Relaxed structures from a DFT study of gaseous ZrI; name: zirconium monoiodide

They can include metastable forms and fragments. An ion may have rearranged or come apart. Learned potentials proposed many of the starting structures.

The neutral form of ZrI (1 I and 1 Zr atoms, quartet), relaxed in ωB97X-D3(BJ):
2
pbc="F F F"
Zr 1.299 0.108 0.318
I -1.299 -0.108 -0.318

The cation of ZrI (1 I and 1 Zr atoms, charge +1, triplet), relaxed in ωB97X-D3(BJ):
2
pbc="F F F"
Zr 1.234 0.082 0.311
I -1.234 -0.082 -0.311

The anion of ZrI (1 I and 1 Zr atoms, charge -1, triplet), relaxed in ωB97X-D3(BJ):
2
pbc="F F F"
Zr 1.357 0.097 0.315
I -1.357 -0.097 -0.315
